Relaxed structures from a DFT study of the etch step (*N)2(*NH)SiBr + HF(g) + H2O(g) → (*N)2SiBrF···*NH2 + H2O(g) (HF adding across the Si-N back bond (to *NH), with H2O as the proton's relay) on β-Si3N4(0001) with 6.0 NH2 and 6.0 NH per nm²

They can include metastable forms, forms that only their symmetry keeps from distorting, and reference structures, such as a clean host or a free molecule. Many lattices were held, and may come from another functional. Learned potentials proposed many of the starting structures, and made any amorphous part.

A slab (1 Br, 1 F, 46 H, 68 N, 1 O and 45 Si atoms), relaxed in r2SCAN+rVV10 with the first 60 atoms held:
162
Lattice="13.1581 0 0 -6.5791 11.3953 0 0 0 25" pbc="T T F"
H 10.907 0.976 6
H 6.859 1.361 6
H 1.971 1.461 6
H 4.328 4.775 6
H 0.28 5.159 6
H 8.55 5.26 6
H -2.251 8.573 6
H 6.859 8.958 6
H 1.971 9.058 6
H 4.546 1.866 6.36
H -0.657 2.727 6.36
H 9.269 3.005 6.359
H -2.033 5.664 6.36
H 5.922 6.525 6.36
H 2.689 6.803 6.359
H 4.546 9.463 6.36
H -0.657 10.323 6.36
H -3.89 10.602 6.359
N 8.772 0 7.197
Si 10.487 0.212 7.197
Si 7.731 1.379 7.197
Si 1.52 2.207 7.197
N -0.203 2.392 7.197
N 4.609 2.426 7.197
N 8.752 2.779 7.197
N 2.193 3.798 7.197
Si 3.908 4.011 7.197
Si 1.152 5.177 7.197
Si 8.099 6.006 7.197
N -1.97 6.225 7.197
N 6.376 6.191 7.197
N 2.173 6.577 7.197
N -4.386 7.597 7.197
Si -2.672 7.809 7.197
Si 7.731 8.975 7.197
Si 1.52 9.804 7.197
N -0.203 9.989 7.197
N 4.609 10.023 7.197
N -4.406 10.375 7.197
N 4.386 0 8.649
N 10.985 1.02 8.649
N 1.97 1.372 8.649
N 6.783 1.406 8.649
Si 5.059 1.591 8.649
Si -1.152 2.42 8.649
Si 9.251 3.586 8.649
N -2.193 3.799 8.649
N 4.406 4.818 8.649
N 0.203 5.205 8.649
N 8.549 5.171 8.649
Si -1.52 5.389 8.649
Si 5.427 6.218 8.649
Si 2.672 7.384 8.649
N 4.386 7.597 8.649
N -2.173 8.617 8.649
N 1.97 8.969 8.649
N 6.782 9.003 8.649
Si 5.059 9.188 8.649
Si -1.152 10.017 8.649
Si -3.908 11.183 8.649
N 8.773 -0.001 10.13
Si 10.493 0.198 10.101
Si 7.739 1.388 10.102
Si 1.508 2.212 10.096
N -0.218 2.388 10.099
N 4.613 2.413 10.096
N 8.76 2.79 10.093
N 2.19 3.801 10.13
Si 3.914 4.002 10.103
Si 1.157 5.193 10.101
Si 8.085 6.007 10.102
N -1.965 6.21 10.091
N 6.36 6.187 10.093
N 2.179 6.593 10.094
N -4.385 7.597 10.128
Si -2.665 7.798 10.102
Si 7.737 8.985 10.102
Si 1.505 9.804 10.103
N -0.22 9.989 10.095
N 4.619 10.011 10.093
N -4.403 10.394 10.092
N 4.388 0.001 11.648
N 10.989 0.999 11.558
N 1.96 1.379 11.564
N 6.797 1.415 11.555
Si 5.078 1.587 11.554
Si -1.174 2.403 11.552
Si 9.24 3.601 11.554
N 10.963 3.795 11.648
N 4.407 4.803 11.555
N 0.208 5.224 11.557
N 8.531 5.174 11.554
Si -1.515 5.386 11.552
Si 5.417 6.205 11.556
Si 2.676 7.408 11.551
N 4.391 7.599 11.638
N -2.163 8.595 11.556
N 1.953 8.975 11.556
N 6.794 9.008 11.55
Si 5.079 9.185 11.554
Si -1.162 10.003 11.559
Si -3.907 11.186 11.556
N -0.159 2.427 12.942
N 4.569 2.467 12.928
N 8.751 2.724 12.934
N -2.04 6.24 12.935
N 6.417 6.206 12.939
N 2.196 6.529 12.932
N -0.154 10.014 12.937
N 4.567 10.051 12.933
N -4.406 10.301 12.911
Si 10.476 0.222 13.025
Si 7.723 1.362 13.021
Si 1.527 2.261 12.973
Si 3.909 4.04 13.034
Si 1.149 5.189 13.008
Si 8.11 6.002 13.021
Si -2.691 7.827 13.021
Si 7.717 8.954 13.019
Si 1.541 9.802 13.027
N 2.193 3.818 13.149
N 8.771 0 13.184
N 8.766 7.59 13.178
H 9.504 2.69 13.623
H -2.515 5.611 13.588
H 2.963 6.468 13.604
H 6.071 6.873 13.632
H 4.174 9.416 13.629
H -0.513 10.665 13.636
H 4.376 1.855 13.714
H -0.543 3.033 13.662
H -3.721 10.338 13.663
H -0.608 5.877 14.334
N 10.925 1.125 14.429
N 6.731 1.313 14.436
N 4.306 4.914 14.446
N 8.687 5.17 14.42
N -2.236 8.71 14.428
N 6.719 8.883 14.424
N 2.107 8.973 14.425
N 0.179 5.24 14.457
H 11.912 1.233 14.622
H 8.368 4.223 14.571
H 1.837 8.011 14.566
H -1.254 8.895 14.579
H 6.091 9.66 14.58
H 6.171 2.127 14.652
H 5.263 5.148 14.657
Br 2.051 1.238 14.968
H 0.775 5.612 15.199
H 10.431 0.857 15.271
H 7.214 0.989 15.265
H 3.73 4.789 15.271
H 8.658 5.709 15.276
H -2.692 8.418 15.283
H 7.225 8.662 15.272
H 2.098 9.493 15.292
H 0.02 3.95 15.8
H 0.729 2.697 16.36
O 0.315 3.528 16.646
F 2.199 5.14 16.747
H 1.492 4.457 16.82

A slab (1 Br, 1 F, 46 H, 68 N, 1 O and 45 Si atoms), relaxed in r2SCAN+rVV10 with the first 60 atoms held:
162
Lattice="13.1581 0 0 -6.5791 11.3953 0 0 0 25" pbc="T T F"
H 10.907 0.976 6
H 6.859 1.361 6
H 1.971 1.461 6
H 4.328 4.775 6
H 0.28 5.159 6
H 8.55 5.26 6
H -2.251 8.573 6
H 6.859 8.958 6
H 1.971 9.058 6
H 4.546 1.866 6.36
H -0.657 2.727 6.36
H 9.269 3.005 6.359
H -2.033 5.664 6.36
H 5.922 6.525 6.36
H 2.689 6.803 6.359
H 4.546 9.463 6.36
H -0.657 10.323 6.36
H -3.89 10.602 6.359
N 8.772 0 7.197
Si 10.487 0.212 7.197
Si 7.731 1.379 7.197
Si 1.52 2.207 7.197
N -0.203 2.392 7.197
N 4.609 2.426 7.197
N 8.752 2.779 7.197
N 2.193 3.798 7.197
Si 3.908 4.011 7.197
Si 1.152 5.177 7.197
Si 8.099 6.006 7.197
N -1.97 6.225 7.197
N 6.376 6.191 7.197
N 2.173 6.577 7.197
N -4.386 7.597 7.197
Si -2.672 7.809 7.197
Si 7.731 8.975 7.197
Si 1.52 9.804 7.197
N -0.203 9.989 7.197
N 4.609 10.023 7.197
N -4.406 10.375 7.197
N 4.386 0 8.649
N 10.985 1.02 8.649
N 1.97 1.372 8.649
N 6.783 1.406 8.649
Si 5.059 1.591 8.649
Si -1.152 2.42 8.649
Si 9.251 3.586 8.649
N -2.193 3.799 8.649
N 4.406 4.818 8.649
N 0.203 5.205 8.649
N 8.549 5.171 8.649
Si -1.52 5.389 8.649
Si 5.427 6.218 8.649
Si 2.672 7.384 8.649
N 4.386 7.597 8.649
N -2.173 8.617 8.649
N 1.97 8.969 8.649
N 6.782 9.003 8.649
Si 5.059 9.188 8.649
Si -1.152 10.017 8.649
Si -3.908 11.183 8.649
N 8.781 0.003 10.133
Si 10.499 0.196 10.111
Si 7.74 1.387 10.101
Si 1.519 2.212 10.092
N -0.215 2.393 10.113
N 4.611 2.414 10.093
N 8.767 2.788 10.095
N 2.193 3.797 10.104
Si 3.914 4.005 10.1
Si 1.161 5.189 10.093
Si 8.081 6.006 10.103
N -1.972 6.209 10.088
N 6.357 6.192 10.097
N 2.176 6.592 10.097
N 8.769 7.594 10.125
Si -2.671 7.798 10.1
Si 7.731 8.977 10.102
Si 1.508 9.805 10.105
N -0.217 9.99 10.094
N 4.62 10.011 10.099
N -4.406 10.383 10.084
N 1.963 1.358 11.546
N 6.792 1.409 11.548
Si -1.198 2.417 11.531
N 4.396 4.817 11.545
N 0.2 5.184 11.526
N -2.177 8.6 11.549
N 6.783 8.99 11.547
Si -3.901 11.163 11.545
N 11.012 0.995 11.588
Si 5.076 1.587 11.55
Si 9.229 3.604 11.56
N 8.525 5.173 11.554
Si -1.511 5.398 11.551
Si 5.412 6.209 11.562
Si 2.656 7.4 11.567
N 1.953 8.977 11.556
Si 5.069 9.182 11.565
Si -1.165 9.997 11.556
N -2.191 11.394 11.644
N 10.961 3.799 11.664
N 4.375 7.597 11.661
N 4.573 2.485 12.913
N 8.73 2.724 12.93
N -2.026 6.26 12.921
N 2.12 6.543 12.946
N -0.164 9.993 12.936
N 4.58 10.067 12.946
N -4.419 10.281 12.89
Si 7.709 1.357 13.017
Si 1.666 2.225 12.987
N -0.149 2.379 13.04
N 2.183 3.817 13.043
Si 3.895 4.054 13.018
Si 1.105 5.175 13.009
Si 8.105 5.99 13.032
N 6.405 6.174 12.952
Si -2.698 7.829 13.021
Si 7.707 8.936 13.017
Si 1.529 9.792 13.028
Si 10.454 0.221 13.061
N 8.757 7.578 13.173
N 2.173 11.388 13.162
H -0.471 1.601 13.615
H 9.465 2.716 13.637
H -0.327 3.259 13.64
H -2.424 5.626 13.615
H 4.449 1.894 13.728
H 2.852 6.504 13.659
H 6.046 6.81 13.665
H 4.224 9.429 13.659
H -3.769 10.362 13.667
H -0.549 10.602 13.656
N 0.098 4.884 14.34
N 6.728 1.311 14.437
N 8.691 5.167 14.427
N -2.257 8.712 14.431
N 6.721 8.877 14.429
N 2.098 8.991 14.439
N 10.793 1.099 14.497
N 4.186 4.89 14.478
H 8.36 4.234 14.62
H -0.622 5.554 14.564
H -1.272 8.828 14.624
H 6.124 9.67 14.62
H 6.212 2.137 14.706
H 1.775 8.058 14.65
H 5.121 5.09 14.799
Br 2.194 1.223 14.899
H 11.6 1.478 15.004
H 7.164 0.89 15.247
H 10.04 1.011 15.167
H 0.648 4.572 15.211
H 3.545 4.646 15.234
H 8.74 5.723 15.27
H -2.758 8.449 15.27
H 7.222 8.604 15.265
H 2.16 9.558 15.274
O -0.526 2.412 16.289
H 0.284 3.042 16.335
F 1.436 3.984 16.311
H -0.394 1.827 17.039

A slab (1 Br, 1 F, 46 H, 68 N, 1 O and 45 Si atoms), relaxed in r2SCAN+rVV10 with the first 60 atoms held:
162
Lattice="13.1581 0 0 -6.5791 11.3953 0 0 0 25" pbc="T T F"
H 10.907 0.976 6
H 6.859 1.361 6
H 1.971 1.461 6
H 4.328 4.775 6
H 0.28 5.159 6
H 8.55 5.26 6
H -2.251 8.573 6
H 6.859 8.958 6
H 1.971 9.058 6
H 4.546 1.866 6.36
H -0.657 2.727 6.36
H 9.269 3.005 6.359
H -2.033 5.664 6.36
H 5.922 6.525 6.36
H 2.689 6.803 6.359
H 4.546 9.463 6.36
H -0.657 10.323 6.36
H -3.89 10.602 6.359
N 8.772 0 7.197
Si 10.487 0.212 7.197
Si 7.731 1.379 7.197
Si 1.52 2.207 7.197
N -0.203 2.392 7.197
N 4.609 2.426 7.197
N 8.752 2.779 7.197
N 2.193 3.798 7.197
Si 3.908 4.011 7.197
Si 1.152 5.177 7.197
Si 8.099 6.006 7.197
N -1.97 6.225 7.197
N 6.376 6.191 7.197
N 2.173 6.577 7.197
N -4.386 7.597 7.197
Si -2.672 7.809 7.197
Si 7.731 8.975 7.197
Si 1.52 9.804 7.197
N -0.203 9.989 7.197
N 4.609 10.023 7.197
N -4.406 10.375 7.197
N 4.386 0 8.649
N 10.985 1.02 8.649
N 1.97 1.372 8.649
N 6.783 1.406 8.649
Si 5.059 1.591 8.649
Si -1.152 2.42 8.649
Si 9.251 3.586 8.649
N -2.193 3.799 8.649
N 4.406 4.818 8.649
N 0.203 5.205 8.649
N 8.549 5.171 8.649
Si -1.52 5.389 8.649
Si 5.427 6.218 8.649
Si 2.672 7.384 8.649
N 4.386 7.597 8.649
N -2.173 8.617 8.649
N 1.97 8.969 8.649
N 6.782 9.003 8.649
Si 5.059 9.188 8.649
Si -1.152 10.017 8.649
Si -3.908 11.183 8.649
N 8.772 0.002 10.127
Si 10.489 0.191 10.095
Si 7.736 1.392 10.105
Si 1.517 2.209 10.097
N -0.21 2.392 10.098
N 4.612 2.409 10.099
N 8.762 2.789 10.094
N 2.194 3.794 10.118
Si 3.916 4 10.099
Si 1.159 5.186 10.106
Si 8.086 6.008 10.106
N -1.956 6.219 10.091
N 6.359 6.184 10.094
N 2.176 6.59 10.093
N -4.386 7.599 10.115
Si -2.668 7.801 10.103
Si 7.737 8.984 10.102
Si 1.5 9.807 10.102
N -0.224 9.993 10.098
N 4.619 10.009 10.095
N -4.407 10.398 10.095
Si -1.214 2.421 11.495
Si 9.239 3.617 11.55
Si -1.501 5.398 11.549
Si 2.677 7.413 11.543
N 6.795 9.006 11.549
N 11.003 0.99 11.556
N 1.922 1.37 11.582
N 6.801 1.422 11.566
Si 5.08 1.585 11.561
N -2.193 3.809 11.59
N 4.395 4.803 11.551
N 0.218 5.191 11.567
N 8.53 5.181 11.555
Si 5.42 6.199 11.559
N 4.392 7.593 11.631
N -2.175 8.594 11.558
N 1.951 8.979 11.551
Si 5.083 9.174 11.555
Si -1.173 9.997 11.562
Si -3.917 11.178 11.568
N 4.379 0.002 11.654
N 4.536 2.465 12.926
N 8.8 2.707 12.92
N -2.016 6.24 12.93
N 6.408 6.181 12.947
N 2.185 6.565 12.929
N -0.163 10.008 12.94
N 4.556 10.026 12.938
N -4.426 10.305 12.927
Si 10.466 0.192 13.01
Si 7.744 1.375 13.03
Si 1.55 2.26 13
N -0.23 2.41 13.011
Si 3.879 4.042 13.018
Si -2.689 7.806 13.028
Si 7.721 8.934 13.021
Si 1.529 9.796 13.024
N 2.155 3.826 13.11
Si 1.144 5.236 13.052
Si 8.106 5.991 13.052
N 8.772 7.579 13.136
N 2.188 11.389 13.166
H -0.705 1.599 13.609
H -0.626 3.181 13.594
H 2.92 6.539 13.635
H 6.064 6.847 13.641
H 4.141 9.384 13.615
H -0.521 10.65 13.647
H 4.371 1.861 13.725
H 9.36 2.98 13.726
H -2.093 5.598 13.722
H -3.747 10.343 13.684
N 11.214 0.977 14.362
N 6.761 1.342 14.449
N 4.258 4.912 14.442
N -2.256 8.691 14.44
N 6.727 8.826 14.421
N 2.098 8.991 14.438
N 8.43 5.193 14.531
H 6.19 2.152 14.649
N 0.346 5.382 14.553
H -0.137 6.272 14.629
H 1.801 8.045 14.626
H -1.28 8.888 14.613
H 6.118 9.6 14.643
H 10.905 1.894 14.69
F -2.02 3.796 14.667
H 7.874 4.36 14.678
H 5.212 5.145 14.671
H 9.384 4.97 14.805
H -0.321 4.678 14.87
Br 1.952 1.296 14.989
H 11.402 0.403 15.176
H 7.195 8.471 15.244
H 7.261 1.059 15.283
H 3.695 4.706 15.257
H -2.732 8.402 15.285
H 2.09 9.554 15.278
H 11.195 3.182 16.221
O 11.176 2.61 17.022
H -1.16 2.801 17.481

A slab (1 Br, 1 F, 46 H, 68 N, 1 O and 45 Si atoms), relaxed in r2SCAN+rVV10 with the first 60 atoms held:
162
Lattice="13.1581 0 0 -6.5791 11.3953 0 0 0 25" pbc="T T F"
H 10.907 0.976 6
H 6.859 1.361 6
H 1.971 1.461 6
H 4.328 4.775 6
H 0.28 5.159 6
H 8.55 5.26 6
H -2.251 8.573 6
H 6.859 8.958 6
H 1.971 9.058 6
H 4.546 1.866 6.36
H -0.657 2.727 6.36
H 9.269 3.005 6.359
H -2.033 5.664 6.36
H 5.922 6.525 6.36
H 2.689 6.803 6.359
H 4.546 9.463 6.36
H -0.657 10.323 6.36
H -3.89 10.602 6.359
N 8.772 0 7.197
Si 10.487 0.212 7.197
Si 7.731 1.379 7.197
Si 1.52 2.207 7.197
N -0.203 2.392 7.197
N 4.609 2.426 7.197
N 8.752 2.779 7.197
N 2.193 3.798 7.197
Si 3.908 4.011 7.197
Si 1.152 5.177 7.197
Si 8.099 6.006 7.197
N -1.97 6.225 7.197
N 6.376 6.191 7.197
N 2.173 6.577 7.197
N -4.386 7.597 7.197
Si -2.672 7.809 7.197
Si 7.731 8.975 7.197
Si 1.52 9.804 7.197
N -0.203 9.989 7.197
N 4.609 10.023 7.197
N -4.406 10.375 7.197
N 4.386 0 8.649
N 10.985 1.02 8.649
N 1.97 1.372 8.649
N 6.783 1.406 8.649
Si 5.059 1.591 8.649
Si -1.152 2.42 8.649
Si 9.251 3.586 8.649
N -2.193 3.799 8.649
N 4.406 4.818 8.649
N 0.203 5.205 8.649
N 8.549 5.171 8.649
Si -1.52 5.389 8.649
Si 5.427 6.218 8.649
Si 2.672 7.384 8.649
N 4.386 7.597 8.649
N -2.173 8.617 8.649
N 1.97 8.969 8.649
N 6.782 9.003 8.649
Si 5.059 9.188 8.649
Si -1.152 10.017 8.649
Si -3.908 11.183 8.649
N 8.775 0.002 10.127
Si 10.491 0.191 10.1
Si 7.731 1.387 10.112
Si 1.518 2.216 10.082
N -0.212 2.405 10.095
N 4.618 2.41 10.102
N 8.763 2.788 10.095
N 2.198 3.801 10.119
Si 3.924 3.996 10.104
Si 1.166 5.193 10.094
Si 8.082 6.012 10.099
N -1.959 6.221 10.083
N 6.355 6.183 10.098
N 2.178 6.598 10.102
N 8.77 7.598 10.109
Si -2.67 7.807 10.107
Si 7.736 8.983 10.103
Si 1.503 9.806 10.106
N -0.22 9.989 10.099
N 4.621 10.008 10.099
N -4.405 10.39 10.097
N 1.935 1.376 11.538
Si -1.216 2.426 11.493
Si 9.234 3.619 11.543
N 0.215 5.195 11.546
Si -1.506 5.4 11.532
N 11.006 0.995 11.563
N 6.802 1.418 11.571
Si 5.081 1.574 11.568
N -2.198 3.815 11.609
N 4.403 4.793 11.565
N 8.531 5.188 11.552
Si 5.415 6.2 11.566
Si 2.667 7.42 11.562
N -2.176 8.594 11.562
N 1.951 8.988 11.563
N 6.801 9.002 11.556
Si 5.088 9.178 11.563
Si -1.172 9.998 11.564
Si -3.91 11.183 11.564
N -2.199 11.391 11.62
N 4.386 7.594 11.652
Si 1.563 2.243 12.949
N 4.499 2.417 12.938
N 8.781 2.731 12.912
N -2.009 6.234 12.915
N 2.16 6.551 12.95
N -0.167 10.022 12.942
N 4.583 10.045 12.945
Si 10.467 0.198 13.026
N -0.215 2.459 12.987
Si 3.893 4.007 13.026
Si 1.14 5.199 13.008
Si 8.115 6.025 13.018
N 6.414 6.2 12.953
Si 7.733 8.97 13.031
Si 1.521 9.817 13.037
N -4.434 10.354 12.95
Si 7.736 1.389 13.061
N 2.166 3.81 13.134
N -4.381 7.604 13.122
Si -2.671 7.807 13.051
N 8.77 0.008 13.157
H -0.392 3.357 13.491
H -0.747 1.775 13.646
H -2.376 5.599 13.621
H 2.906 6.505 13.647
H 6.092 6.899 13.629
H 4.213 9.41 13.653
H 4.377 1.81 13.757
H 9.157 3.123 13.766
H -0.658 10.383 13.761
H -3.931 10.635 13.799
F 1.806 1.407 14.267
N 11.177 0.995 14.405
N 4.294 4.893 14.443
N 0.117 5.02 14.389
N 8.661 5.198 14.444
N 6.76 8.84 14.449
N 2.091 9.011 14.447
N 6.938 1.602 14.549
H 6.299 2.387 14.58
H 5.26 5.166 14.56
H -0.559 5.744 14.594
H 1.773 8.071 14.633
N -2.132 8.375 14.558
H -1.126 8.421 14.665
H 6.232 9.66 14.715
H 8.085 4.451 14.813
H 10.593 1.626 14.94
H 11.726 0.427 15.049
H 6.47 0.839 15.032
H -2.517 9.211 14.999
H 0.592 4.706 15.227
H 8.911 5.832 15.195
H 7.332 8.575 15.246
H 3.921 4.499 15.299
H 2.08 9.577 15.286
Br 4.115 0.072 15.752
H 1.274 0.228 15.911
O 0.377 0.056 16.243
H -6.058 11.147 17.144

A slab (1 Br, 1 F, 46 H, 68 N, 1 O and 45 Si atoms), relaxed in r2SCAN+rVV10 with the first 60 atoms held:
162
Lattice="13.1581 0 0 -6.5791 11.3953 0 0 0 25" pbc="T T F"
H 10.907 0.976 6
H 6.859 1.361 6
H 1.971 1.461 6
H 4.328 4.775 6
H 0.28 5.159 6
H 8.55 5.26 6
H -2.251 8.573 6
H 6.859 8.958 6
H 1.971 9.058 6
H 4.546 1.866 6.36
H -0.657 2.727 6.36
H 9.269 3.005 6.359
H -2.033 5.664 6.36
H 5.922 6.525 6.36
H 2.689 6.803 6.359
H 4.546 9.463 6.36
H -0.657 10.323 6.36
H -3.89 10.602 6.359
N 8.772 0 7.197
Si 10.487 0.212 7.197
Si 7.731 1.379 7.197
Si 1.52 2.207 7.197
N -0.203 2.392 7.197
N 4.609 2.426 7.197
N 8.752 2.779 7.197
N 2.193 3.798 7.197
Si 3.908 4.011 7.197
Si 1.152 5.177 7.197
Si 8.099 6.006 7.197
N -1.97 6.225 7.197
N 6.376 6.191 7.197
N 2.173 6.577 7.197
N -4.386 7.597 7.197
Si -2.672 7.809 7.197
Si 7.731 8.975 7.197
Si 1.52 9.804 7.197
N -0.203 9.989 7.197
N 4.609 10.023 7.197
N -4.406 10.375 7.197
N 4.386 0 8.649
N 10.985 1.02 8.649
N 1.97 1.372 8.649
N 6.783 1.406 8.649
Si 5.059 1.591 8.649
Si -1.152 2.42 8.649
Si 9.251 3.586 8.649
N -2.193 3.799 8.649
N 4.406 4.818 8.649
N 0.203 5.205 8.649
N 8.549 5.171 8.649
Si -1.52 5.389 8.649
Si 5.427 6.218 8.649
Si 2.672 7.384 8.649
N 4.386 7.597 8.649
N -2.173 8.617 8.649
N 1.97 8.969 8.649
N 6.782 9.003 8.649
Si 5.059 9.188 8.649
Si -1.152 10.017 8.649
Si -3.908 11.183 8.649
N 8.773 -0.001 10.131
Si 10.491 0.197 10.099
Si 7.738 1.389 10.105
Si 1.509 2.211 10.097
N -0.218 2.388 10.097
N 4.616 2.413 10.096
N 8.763 2.791 10.098
N 2.191 3.8 10.126
Si 3.913 3.999 10.1
Si 1.157 5.192 10.1
Si 8.087 6.009 10.102
N -1.963 6.212 10.092
N 6.36 6.186 10.093
N 2.176 6.593 10.096
N -4.384 7.599 10.124
Si -2.664 7.8 10.103
Si 7.738 8.985 10.1
Si 1.504 9.804 10.103
N -0.219 9.991 10.095
N 4.616 10.009 10.091
N -4.404 10.394 10.093
N 6.79 9.002 11.546
Si 5.075 9.171 11.546
N 4.386 0.001 11.646
N 10.991 1.001 11.556
N 1.963 1.38 11.563
N 6.799 1.414 11.56
Si 5.079 1.584 11.554
Si -1.172 2.408 11.55
Si 9.244 3.609 11.558
N 4.405 4.8 11.554
N 0.209 5.219 11.552
N 8.536 5.182 11.554
Si -1.511 5.393 11.556
Si 5.416 6.202 11.554
Si 2.663 7.403 11.558
N 4.382 7.588 11.64
N -2.164 8.602 11.554
N 1.95 8.976 11.559
Si -1.161 10.006 11.559
Si -3.91 11.188 11.556
N -2.192 3.801 11.653
N -0.161 2.409 12.935
N 4.556 2.457 12.928
N 8.745 2.734 12.932
N 6.415 6.204 12.937
N -2.014 6.262 12.936
N 2.165 6.531 12.944
N -0.154 10.026 12.94
N 4.553 10.032 12.919
N -4.425 10.316 12.915
Si 10.478 0.208 13.007
Si 7.723 1.372 13.032
Si 1.524 2.246 12.982
Si 3.9 4.031 13.02
Si 1.133 5.174 13.01
Si 8.112 6.007 13.024
Si -2.689 7.836 13.021
Si 7.714 8.956 13.015
Si 1.539 9.813 13.025
N 2.187 3.813 13.145
N 8.778 0.011 13.185
N 8.768 7.598 13.166
H -0.51 3.042 13.65
H -2.445 5.633 13.615
H 2.923 6.476 13.626
H 6.077 6.878 13.626
H 4.151 9.402 13.614
H -0.503 10.687 13.635
H 4.332 1.839 13.701
H 9.367 2.865 13.724
H -3.759 10.376 13.682
N 6.735 1.323 14.447
N 4.315 4.914 14.438
N 0.13 5.12 14.438
N 8.678 5.212 14.438
N -2.246 8.724 14.428
N 6.712 8.868 14.417
N 2.104 8.989 14.432
N 11.048 0.982 14.472
H 12.049 0.848 14.6
H 6.147 2.136 14.583
H 5.292 5.126 14.588
H -0.429 5.959 14.563
H 1.801 8.034 14.57
H -1.274 8.939 14.59
H 6.065 9.629 14.569
H 8.321 4.311 14.725
Br 2.006 1.299 15.002
H 11.197 2.559 15.166
H 8.756 5.814 15.247
H 10.566 0.58 15.274
H 7.3 1.202 15.283
H -1.465 4.056 15.287
H 3.881 4.565 15.284
H 0.681 4.938 15.271
H -2.728 8.479 15.281
H 7.217 8.654 15.269
H 2.035 9.524 15.288
O 11.207 3.359 15.763
H 9.761 3.266 16.149
F 8.839 2.976 16.315

A slab (1 Br, 1 F, 46 H, 68 N, 1 O and 45 Si atoms), relaxed in r2SCAN+rVV10 with the first 60 atoms held:
162
Lattice="13.1581 0 0 -6.5791 11.3953 0 0 0 25" pbc="T T F"
H 10.907 0.976 6
H 6.859 1.361 6
H 1.971 1.461 6
H 4.328 4.775 6
H 0.28 5.159 6
H 8.55 5.26 6
H -2.251 8.573 6
H 6.859 8.958 6
H 1.971 9.058 6
H 4.546 1.866 6.36
H -0.657 2.727 6.36
H 9.269 3.005 6.359
H -2.033 5.664 6.36
H 5.922 6.525 6.36
H 2.689 6.803 6.359
H 4.546 9.463 6.36
H -0.657 10.323 6.36
H -3.89 10.602 6.359
N 8.772 0 7.197
Si 10.487 0.212 7.197
Si 7.731 1.379 7.197
Si 1.52 2.207 7.197
N -0.203 2.392 7.197
N 4.609 2.426 7.197
N 8.752 2.779 7.197
N 2.193 3.798 7.197
Si 3.908 4.011 7.197
Si 1.152 5.177 7.197
Si 8.099 6.006 7.197
N -1.97 6.225 7.197
N 6.376 6.191 7.197
N 2.173 6.577 7.197
N -4.386 7.597 7.197
Si -2.672 7.809 7.197
Si 7.731 8.975 7.197
Si 1.52 9.804 7.197
N -0.203 9.989 7.197
N 4.609 10.023 7.197
N -4.406 10.375 7.197
N 4.386 0 8.649
N 10.985 1.02 8.649
N 1.97 1.372 8.649
N 6.783 1.406 8.649
Si 5.059 1.591 8.649
Si -1.152 2.42 8.649
Si 9.251 3.586 8.649
N -2.193 3.799 8.649
N 4.406 4.818 8.649
N 0.203 5.205 8.649
N 8.549 5.171 8.649
Si -1.52 5.389 8.649
Si 5.427 6.218 8.649
Si 2.672 7.384 8.649
N 4.386 7.597 8.649
N -2.173 8.617 8.649
N 1.97 8.969 8.649
N 6.782 9.003 8.649
Si 5.059 9.188 8.649
Si -1.152 10.017 8.649
Si -3.908 11.183 8.649
Si 10.491 0.197 10.097
Si 7.737 1.383 10.103
Si 1.508 2.211 10.097
N -0.218 2.389 10.096
N 4.616 2.413 10.097
N 8.76 2.789 10.097
N 2.192 3.799 10.125
Si 3.915 4 10.1
Si 1.16 5.192 10.099
Si 8.087 6.012 10.1
N -1.964 6.212 10.093
N 6.361 6.189 10.094
N 2.182 6.592 10.095
N -4.385 7.601 10.126
Si -2.665 7.8 10.103
Si 7.736 8.987 10.103
Si 1.504 9.804 10.102
N -0.22 9.989 10.094
N 4.621 10.011 10.096
N -4.405 10.394 10.094
N 2.194 11.393 10.121
N 10.984 1.005 11.55
Si -1.173 2.408 11.549
N 0.213 5.22 11.55
N 4.384 0.001 11.647
N 1.958 1.378 11.564
N 6.797 1.399 11.554
Si 5.082 1.582 11.554
Si 9.243 3.608 11.55
N -2.194 3.802 11.649
N 4.409 4.805 11.551
N 8.542 5.187 11.554
Si -1.505 5.392 11.553
Si 5.415 6.209 11.554
Si 2.666 7.407 11.556
N 4.385 7.598 11.649
N -2.169 8.599 11.555
N 1.952 8.977 11.554
N 6.794 9.003 11.554
Si 5.077 9.184 11.561
Si -1.163 10.004 11.559
Si -3.911 11.187 11.558
N -0.163 2.433 12.939
N 4.576 2.465 12.928
N 8.716 2.74 12.922
N 6.416 6.204 12.941
N -2.009 6.26 12.936
N 2.168 6.533 12.937
N -0.159 10.011 12.936
N 4.573 10.055 12.944
N -4.421 10.315 12.92
Si 10.46 0.214 13.004
Si 7.712 1.362 13.035
Si 1.524 2.254 12.977
Si 3.906 4.033 13.016
Si 1.141 5.177 13.011
Si 8.111 6.014 13.015
Si -2.68 7.835 13.027
Si 7.717 8.957 13.024
Si 1.535 9.801 13.027
N 2.197 3.813 13.135
N 8.766 0.004 13.155
N -4.383 7.594 13.179
H -0.479 3.136 13.611
H -2.358 5.622 13.647
H 2.914 6.496 13.632
H 6.085 6.894 13.619
H 4.159 9.428 13.639
H -0.52 10.65 13.644
H 4.369 1.851 13.709
H -3.755 10.381 13.685
H 9.128 3.112 13.768
H 12.03 1.156 14.419
N 4.31 4.917 14.436
N 0.151 5.065 14.423
N -2.24 8.714 14.437
N 6.72 8.854 14.426
N 2.1 8.986 14.427
N 11.032 0.96 14.484
N 6.769 1.309 14.463
N 8.621 5.169 14.454
H 5.277 5.163 14.594
H -0.464 5.842 14.623
H 1.796 8.032 14.564
H -1.267 8.909 14.624
H 6.063 9.601 14.608
H 10.582 1.846 14.696
H 6.163 2.074 14.715
H 8.017 4.413 14.755
Br 2.012 1.305 15
H 8.761 5.801 15.233
H 7.183 0.853 15.272
H 3.858 4.594 15.282
H 0.65 4.77 15.253
H -2.753 8.503 15.281
H 7.216 8.602 15.271
H 2.005 9.525 15.281
H 10.742 0.06 15.826
O 3.902 10.921 16.66
F 1.466 11.092 16.715
H 2.456 11.049 16.755
H 4.37 11.318 17.4
